Relaxed structures: amorphous Co68Nb18Fe14

A learned potential made each cell by melting and quenching, and DFT then relaxed it at 0 K.

A cell of the glass, with its volume free (68 Co, 14 Fe and 18 Nb atoms), relaxed in r2SCAN:
100
Lattice="10.7098 0 0 0 10.7098 0 0 0 10.7098" pbc="T T T"
Co 4.231 0.337 0.106
Co 8.39 0.578 0.166
Co 0.891 2.879 0.228
Co 7.258 4.404 0.3
Co 2.889 8.881 0.405
Co 9.201 2.839 0.65
Co 1.476 6.862 0.63
Nb 10.465 5.132 0.808
Fe 0.573 9.129 0.894
Co 8.338 6.594 1.206
Fe 10.531 0.837 1.274
Fe 6.862 2.134 1.323
Co 6.503 10.464 1.349
Fe 8.851 9.254 1.405
Co 6.519 8.165 1.479
Co 2.642 4.402 1.714
Co 6.216 5.956 1.684
Nb 3.802 6.782 1.712
Co 5.157 3.882 1.795
Co 4.605 1.579 1.993
Co 2.244 2.11 2.05
Co 2.105 10.572 2.077
Co 10.196 7.326 2.386
Co 0.043 3.159 2.483
Nb 4.385 9.577 2.518
Nb 8.279 4.182 2.65
Co 1.834 8.273 2.678
Nb 8.608 1.077 3.015
Fe 1.479 5.943 3.065
Co 10.498 9.742 3.072
Co 0.677 1.175 3.612
Fe 5.543 7.45 3.553
Co 6.019 0.576 3.681
Co 6.473 2.82 3.795
Co 4.156 3.113 3.793
Co 5.98 5.104 3.774
Nb 7.531 9.235 3.783
Co 1.721 3.452 4.114
Fe 3.295 1.027 4.17
Co 10.332 5.003 4.164
Co 3.692 5.301 4.209
Nb 8.122 6.618 4.241
Co 1.837 9.921 4.401
Co 9.863 2.665 4.752
Nb 3.13 7.71 4.761
Nb 0.118 7.809 4.846
Co 8.113 4.387 5.172
Co 4.955 9.485 5.187
Co 1.622 5.534 5.446
Nb 9.826 10.579 5.498
Co 7.781 1.868 5.551
Co 5.204 1.46 5.729
Co 5.546 6.813 5.736
Co 1.352 1.335 5.845
Co 7.042 10.489 5.875
Nb 5.783 4.137 6.135
Co 8.609 8.328 6.07
Nb 3.144 3.095 6.232
Co 0.527 3.638 6.341
Co 3.36 0.187 6.503
Co 1.698 9.373 6.562
Fe 3.664 5.784 6.704
Nb 9.974 5.898 6.764
Co 10.15 1.807 7.135
Co 7.456 5.959 7.175
Fe 1.717 7.211 7.223
Co 3.978 8.235 7.209
Nb 8.442 3.471 7.405
Nb 6.58 8.386 7.398
Fe 10.392 8.675 7.57
Co 5.344 10.446 7.681
Co 6.156 2.136 7.78
Co 1.811 4.901 7.792
Co 0.768 0.14 8.003
Nb 8.345 0.093 7.989
Co 5.223 6.368 8.279
Co 1.742 2.508 8.477
Co 4.008 3.992 8.54
Fe 3.923 1.481 8.57
Co 8.671 7.594 8.557
Co 3.142 9.775 8.689
Fe 6.398 4.426 8.817
Fe 10.585 3.916 8.95
Co 0.419 6.341 9.088
Co 1.276 8.561 9.341
Co 8.767 5.326 9.397
Fe 3.142 6.769 9.37
Co 10.102 1.587 9.477
Co 7.771 2.494 9.59
Co 6.305 0.49 9.658
Co 9.975 9.914 9.783
Co 6.854 6.724 9.944
Co 2.1 4.752 10.103
Nb 5.118 8.734 10.093
Co 7.641 9.069 10.079
Co 5.462 2.67 10.231
Nb 1.776 0.533 10.275
Co 4.71 5.156 10.527
Co 9.846 7.613 10.526
Co 3.275 2.779 10.683

A cell of the glass, with its volume free (68 Co, 14 Fe and 18 Nb atoms), relaxed in r2SCAN:
100
Lattice="10.7177 0 0 0 10.7177 0 0 0 10.7177" pbc="T T T"
Co 6.55 6.616 0.102
Nb 2.65 4.314 0.348
Fe 0.293 5.605 0.294
Co 8.761 6.011 0.366
Co 0.221 3.243 0.477
Co 6.374 8.941 0.533
Co 4.022 1.454 0.554
Co 6.465 0.55 0.707
Co 10.416 8.155 0.73
Nb 8.536 2.132 0.81
Co 0.164 0.584 1.002
Co 8.68 10.159 0.995
Co 6.894 4.208 1.425
Fe 3.79 8.541 1.515
Co 2.585 0.052 1.597
Co 2.091 6.599 1.581
Fe 8.111 7.942 1.73
Co 4.577 3.328 1.79
Nb 4.714 5.893 1.808
Co 9.302 4.44 1.938
Co 2.011 2.375 2.012
Co 1.411 8.76 2.296
Co 4.924 10.499 2.287
Fe 0.975 4.571 2.601
Co 5.787 8.001 2.649
Co 10.481 2.611 2.75
Co 7.332 5.971 2.719
Co 6.335 1.92 2.759
Nb 10.119 6.693 2.866
Co 9.862 9.244 2.932
Co 9.091 0.854 2.964
Nb 7.218 10.058 3.255
Co 3.129 4.571 3.396
Nb 0.958 0.38 3.625
Co 8.053 3.288 3.603
Co 3.356 7.38 3.567
Nb 3.759 1.809 3.681
Fe 5.646 4.23 3.74
Co 3.282 9.75 3.741
Co 7.82 7.829 4.181
Co 1.411 6.283 4.356
Co 5.573 6.479 4.425
Co 1.441 2.75 4.649
Co 1.109 8.673 4.598
Co 10.174 4.474 4.663
Co 7.971 5.351 4.863
Fe 5.275 8.776 4.874
Fe 5.417 0.401 5.028
Co 7.684 1.192 4.959
Fe 9.743 2.076 4.967
Co 9.469 10.054 5.132
Co 6.016 2.729 5.401
Co 3.547 5.78 5.4
Nb 9.913 7.332 5.608
Co 3.671 3.438 5.737
Co 3.04 8.145 5.795
Nb 2.755 10.717 6.038
Co 1.499 4.623 6.072
Co 7.302 9.71 6.14
Co 0.529 0.859 6.182
Co 5.675 4.931 6.227
Nb 7.127 7.143 6.501
Co 10.606 3.089 6.873
Nb 8.141 3.668 6.927
Co 0.421 9.233 6.866
Co 4.408 1.66 6.985
Co 1.674 6.723 7.026
Co 9.053 0.715 7.139
Fe 6.729 1.179 7.096
Co 10.061 5.378 7.074
Co 4.618 7.168 7.139
Co 2.079 2.368 7.454
Nb 5.025 9.678 7.493
Co 8.908 8.822 7.677
Nb 3.48 5.002 7.985
Fe 5.714 3.398 8.1
Co 2.614 8.722 8.114
Co 1.058 0.028 8.371
Co 6.051 5.787 8.44
Co 8.31 6.363 8.598
Co 3.232 0.405 8.78
Fe 1.138 4.25 8.763
Nb 10.704 7.293 8.773
Co 6.521 8.188 8.769
Co 7.757 2.291 8.97
Co 5.457 1.065 9.133
Nb 10.215 1.906 9.068
Co 3.663 2.778 9.173
Co 9.571 4.381 9.269
Nb 7.61 10.515 9.252
Co 2.075 6.5 9.614
Fe 10.102 9.943 9.741
Co 7.351 4.472 9.814
Nb 4.281 7.364 9.793
Co 8.482 8.16 10.083
Fe 1.832 1.647 10.277
Co 4.973 4.745 10.288
Co 4.484 9.949 10.374
Nb 1.829 9.21 10.467
Fe 5.967 2.681 10.656

A cell of the glass, with its volume free (68 Co, 14 Fe and 18 Nb atoms), relaxed in r2SCAN:
100
Lattice="10.7055 0 0 0 10.7055 0 0 0 10.7055" pbc="T T T"
Nb 7.888 2.262 0.287
Co 1.49 3.517 0.292
Co 8.334 5.042 0.34
Nb 2.889 1.176 0.359
Co 0.419 10.138 0.478
Co 10.627 5.784 0.646
Co 3.797 3.58 0.654
Nb 2.436 6.251 0.923
Co 2.542 9.294 0.918
Co 6.508 6.336 1.212
Co 0.309 7.966 1.503
Co 5.046 10.213 1.492
Co 9.531 0.826 1.825
Co 4.424 7.884 1.773
Co 6.931 8.516 1.882
Fe 5.601 2.216 1.957
Nb 9.97 3.623 1.98
Co 9.126 9.259 2.019
Fe 7.223 0.17 2.123
Fe 1.202 1.809 2.248
Co 7.258 4.236 2.322
Co 1.999 4.213 2.434
Nb 4.823 4.791 2.451
Nb 8.77 6.364 2.594
Co 2.123 8.183 2.943
Co 0.629 10.278 2.922
Co 3.512 2.403 2.982
Co 7.87 2.144 3.07
Co 0.665 6.039 3.113
Nb 3.348 10.581 3.216
Co 3.191 6.157 3.436
Fe 5.769 6.976 3.491
Co 5.796 9.385 3.763
Co 10.116 1.786 3.915
Co 5.833 0.95 4.021
Co 8.519 10.443 4.101
Co 7.79 8.033 4.198
Nb 10.451 8.257 4.184
Co 8.75 3.969 4.284
Co 5.865 3.298 4.42
Co 3.913 8.168 4.475
Co 1.666 1.44 4.602
Co 3.136 4.002 4.67
Co 7.05 5.527 4.68
Nb 0.488 4.1 4.877
Co 1.968 9.475 4.981
Co 9.506 6.155 5.065
Fe 1.834 6.744 5.162
Co 3.858 1.726 5.263
Fe 10.51 10.633 5.403
Nb 8.155 1.882 5.599
Nb 4.66 5.8 5.722
Co 4.338 10.193 5.725
Co 5.893 8.053 5.96
Fe 6.938 10.118 5.969
Co 8.862 8.495 6.165
Co 5.85 1.471 6.472
Co 0.001 1.933 6.5
Co 6.806 3.933 6.51
Co 2.219 2.797 6.702
Co 4.469 3.488 6.718
Co 9.144 4.27 6.674
Fe 2.008 0.358 6.767
Co 2.383 5.133 6.846
Co 0.64 9.015 6.905
Nb 7.72 6.426 7.04
Nb 0.129 6.553 7.058
Nb 3.045 8.164 7.106
Co 8.968 10.554 7.224
Co 0.4 3.974 7.691
Fe 5.111 9.611 7.858
Nb 3.975 1.289 8.15
Co 5.299 7.249 8.165
Co 5.405 4.98 8.327
Co 7.284 8.819 8.308
Nb 9.134 2.108 8.434
Co 9.57 8.503 8.447
Co 0.223 0.08 8.525
Fe 6.889 0.535 8.489
Co 6.171 2.759 8.509
Co 3.181 6.18 8.687
Co 7.865 4.276 8.805
Co 1.389 2.137 8.855
Co 9.548 5.948 9.029
Co 2.328 10.077 9.05
Fe 3.428 3.702 9.062
Fe 1.244 5.199 9.381
Co 6.996 6.323 9.547
Nb 0.948 7.946 9.632
Fe 3.65 8.16 9.872
Fe 9.084 10.456 9.94
Co 10.057 3.816 9.958
Co 4.546 10.302 9.978
Co 5.385 1.713 10.423
Co 5.912 8.229 10.391
Co 4.694 6.003 10.484
Co 6.925 10.28 10.631
Co 10.684 1.654 10.669
Co 6.069 4.093 10.672
Nb 8.735 7.804 10.664

A cell of the glass, with its volume free (68 Co, 14 Fe and 18 Nb atoms), relaxed in r2SCAN:
100
Lattice="10.7162 0 0 0 10.7162 0 0 0 10.7162" pbc="T T T"
Co 10.631 2.517 0.14
Co 8.428 6.091 0.067
Co 6.125 7.195 0.144
Nb 4.347 0.739 0.379
Co 9.49 10.675 0.659
Fe 8.679 8.252 0.847
Co 2.624 2.586 0.855
Co 0.289 6.882 0.87
Co 4.686 9.051 0.918
Co 1.423 4.586 0.986
Co 6.416 4.896 1.06
Nb 1.147 0.465 1.273
Co 6.995 0.648 1.296
Co 2.304 8.849 1.312
Co 2.709 6.485 1.603
Co 7.537 2.989 1.784
Co 5.237 2.536 1.989
Nb 9.488 4.729 1.958
Co 9.391 1.807 2.068
Fe 4.974 6.602 2.144
Co 10.614 9.091 2.095
Co 6.578 8.866 2.227
Co 7.507 6.635 2.27
Co 5.171 0.199 2.825
Nb 3.499 4.186 2.847
Co 8.671 10.274 2.812
Fe 3.15 1.311 2.945
Nb 0.846 2.831 3.123
Co 1.166 5.51 3.095
Co 9.932 7.018 3.114
Fe 1.519 7.802 3.242
Nb 4.048 8.789 3.399
Co 1.792 10.121 3.438
Nb 6.383 4.497 3.578
Nb 7.133 1.332 3.85
Co 8.204 8.35 3.865
Fe 8.824 3.271 4.069
Co 9.944 0.96 4.266
Fe 3.323 6.56 4.298
Co 6.037 7.099 4.295
Co 4.918 2.344 4.382
Fe 8.318 6.047 4.531
Co 10.324 4.951 4.684
Co 6.238 9.61 4.698
Co 2.708 2.498 5.015
Nb 10.493 9.119 4.962
Co 1.411 0.621 5.233
Co 1.925 4.567 5.268
Fe 0.888 6.776 5.297
Nb 3.976 0.115 5.387
Co 2.366 8.731 5.632
Co 8.291 10.37 5.609
Co 0.113 2.813 5.689
Co 6.642 3.3 5.808
Nb 4.398 4.728 5.757
Co 8.587 1.994 6.099
Co 7.639 8.088 6.068
Co 6.311 1.013 6.382
Co 8.896 4.242 6.372
Nb 4.893 7.981 6.383
Nb 6.775 5.696 6.742
Fe 9.411 6.742 6.714
Co 10.347 0.653 6.753
Co 4.408 2.27 6.826
Co 2.739 6.464 6.769
Nb 1.846 2.115 7.427
Co 9.563 9.183 7.437
Nb 0.56 4.959 7.461
Co 0.773 7.764 7.456
Co 6.658 9.716 7.476
Co 1.52 10.158 7.542
Co 3.082 4.449 7.923
Co 8.319 0.657 7.952
Fe 3.919 0.125 8.071
Fe 7.518 3.027 8.163
Co 5.357 3.846 8.168
Fe 2.921 8.258 8.218
Co 9.958 2.821 8.316
Co 8.754 5.152 8.488
Co 4.683 6.354 8.491
Nb 7.399 7.561 8.682
Fe 6.126 0.888 8.966
Co 5.052 8.929 9.1
Co 10.494 0.597 9.157
Co 9.957 7.092 9.188
Co 3.868 2.45 9.256
Co 1.825 6.271 9.399
Co 6.606 5.163 9.478
Co 8.748 9.593 9.491
Co 1.643 3.565 9.564
Co 1.951 1.085 9.687
Nb 0.584 9.007 9.962
Co 2.931 9.757 9.997
Co 8.288 1.492 10.132
Co 10.48 4.904 10.091
Fe 6.083 2.846 10.412
Co 8.422 3.749 10.419
Co 3.637 7.397 10.427
Co 6.737 9.671 10.495
Nb 4.008 4.78 10.588
